Relaxed surfaces of CuAg3Pt4 (P2/m)

Miller indices refer to the conventional cell with roughly a = 4.8 Å, b = 2.8 Å, c = 9.4 Å, beta = 99.8°. A slab's termination, or an adsorbate's site, needn't be the most stable one. Unless it was free, the lattice is the bulk crystal's, which may come from another functional.

A (001) slab (3 Ag, 1 Cu and 4 Pt atoms), relaxed in RPBE with the first 4 atoms held:
8
Lattice="2.8226 0 0 0 4.8704 0 0 0 21.4478" pbc="T T F"
Pt 0 1.663 5.955
Pt 1.411 4.146 6.052
Cu 0 0 8.272
Ag 1.411 2.435 8.272
Pt 1.411 0.741 10.533
Pt 0 3.217 10.607
Ag 0 1.558 12.986
Ag 1.411 4.002 13.049

A (001) slab with O added as an adsorbate (6 Ag, 2 Cu, 1 O and 8 Pt atoms), relaxed in RPBE with the first 8 atoms held:
17
Lattice="2.8226 4.8704 0 -2.8226 4.8704 0 0 0 21.4478" pbc="T T F"
Ag -1.411 4.01 5.906
Ag 1.411 4.01 5.906
Ag 0 1.569 5.965
Ag 0 6.439 5.965
Pt 0 3.222 8.354
Pt -1.411 5.62 8.42
Pt 1.411 5.62 8.42
Pt 0 8.093 8.354
Ag -1.405 2.439 10.691
Ag 1.406 2.439 10.692
Cu 0 4.883 10.688
Cu 0.001 9.736 10.689
Pt 0.001 1.491 13.036
Pt -1.512 4.116 12.986
Pt 1.515 4.116 12.986
Pt 0.001 6.45 12.972
O 0.001 3.251 14.029

A (001) slab with O added as an adsorbate (6 Ag, 2 Cu, 1 O and 8 Pt atoms), relaxed in RPBE with the first 8 atoms held:
17
Lattice="2.8226 4.8704 0 -2.8226 4.8704 0 0 0 21.4478" pbc="T T F"
Ag -1.411 4.01 5.906
Ag 1.411 4.01 5.906
Ag 0 1.569 5.965
Ag 0 6.439 5.965
Pt 0 3.222 8.354
Pt -1.411 5.62 8.42
Pt 1.411 5.62 8.42
Pt 0 8.093 8.354
Ag 1.411 2.441 10.679
Cu -2.811 4.879 10.667
Cu -0.012 4.879 10.667
Ag 1.411 7.302 10.729
Pt 1.411 4.187 12.903
Pt -1.411 4.27 12.985
Pt 0.104 1.645 13.084
Pt -0.104 6.515 13.084
O -1.411 2.547 14.072

A (001) slab with OH added as an adsorbate (6 Ag, 2 Cu, 1 H, 1 O and 8 Pt atoms), relaxed in RPBE with the first 8 atoms held:
18
Lattice="2.8226 4.8704 0 -2.8226 4.8704 0 0 0 21.4478" pbc="T T F"
Pt 0 1.663 5.955
Pt 0 6.533 5.955
Pt -1.411 4.146 6.052
Pt 1.411 4.146 6.052
Cu 0 0 8.272
Ag -1.411 2.435 8.272
Ag 1.411 2.435 8.272
Cu 0 4.87 8.272
Pt -1.404 5.576 10.512
Pt 1.404 5.575 10.512
Pt 0 3.204 10.607
Pt 0 8.056 10.672
Ag 0 1.506 12.865
Ag 0 6.405 12.995
Ag -1.44 3.934 13.086
Ag 1.44 3.933 13.086
O -0.001 4.808 14.684
H -0.002 4.908 15.65

A (001) slab with OH added as an adsorbate (6 Ag, 2 Cu, 1 H, 1 O and 8 Pt atoms), relaxed in RPBE with the first 8 atoms held:
18
Lattice="2.8226 4.8704 0 -2.8226 4.8704 0 0 0 21.4478" pbc="T T F"
Pt 0 1.663 5.955
Pt 0 6.533 5.955
Pt -1.411 4.146 6.052
Pt 1.411 4.146 6.052
Cu 0 0 8.272
Ag -1.411 2.435 8.272
Ag 1.411 2.435 8.272
Cu 0 4.87 8.272
Pt -1.407 5.557 10.498
Pt 1.407 5.557 10.498
Pt 0 3.174 10.62
Pt 0 8.053 10.685
Ag 0 1.383 12.871
Ag 0 6.258 12.911
Ag -1.432 3.83 13.156
Ag 1.432 3.83 13.156
O 0 3.823 14.914
H 0 4.657 15.415

A (001) slab with OH added as an adsorbate (6 Ag, 2 Cu, 1 H, 1 O and 8 Pt atoms), relaxed in RPBE with the first 8 atoms held:
18
Lattice="2.8226 4.8704 0 -2.8226 4.8704 0 0 0 21.4478" pbc="T T F"
Pt 0 1.663 5.955
Pt 0 6.533 5.955
Pt -1.411 4.146 6.052
Pt 1.411 4.146 6.052
Cu 0 0 8.272
Ag -1.411 2.435 8.272
Ag 1.411 2.435 8.272
Cu 0 4.87 8.272
Pt -1.411 5.592 10.519
Pt 1.411 5.597 10.541
Pt -0.006 3.199 10.623
Pt 0.006 8.069 10.623
Ag -0.022 1.55 12.987
Ag 1.411 3.982 12.996
Ag 0.022 6.421 12.987
Ag -1.411 3.952 13.071
O -1.411 5.644 14.674
H -1.411 5.663 15.645

A (001) slab with OH added as an adsorbate (6 Ag, 2 Cu, 1 H, 1 O and 8 Pt atoms), relaxed in RPBE with the first 8 atoms held:
18
Lattice="2.8226 4.8704 0 -2.8226 4.8704 0 0 0 21.4478" pbc="T T F"
Ag -1.411 4.01 5.906
Ag 1.411 4.01 5.906
Ag 0 1.569 5.965
Ag 0 6.439 5.965
Pt 0 3.222 8.354
Pt -1.411 5.62 8.42
Pt 1.411 5.62 8.42
Pt 0 8.093 8.354
Cu -0.003 0.021 10.665
Ag -1.396 2.423 10.709
Ag 1.393 2.428 10.705
Cu -0.005 4.889 10.657
Pt -1.429 4.236 12.864
Pt 1.404 4.238 12.866
Pt -0.01 6.612 13.008
Pt -0.008 1.761 13.158
O -0.051 1.821 15.158
H 0.838 2.102 15.446
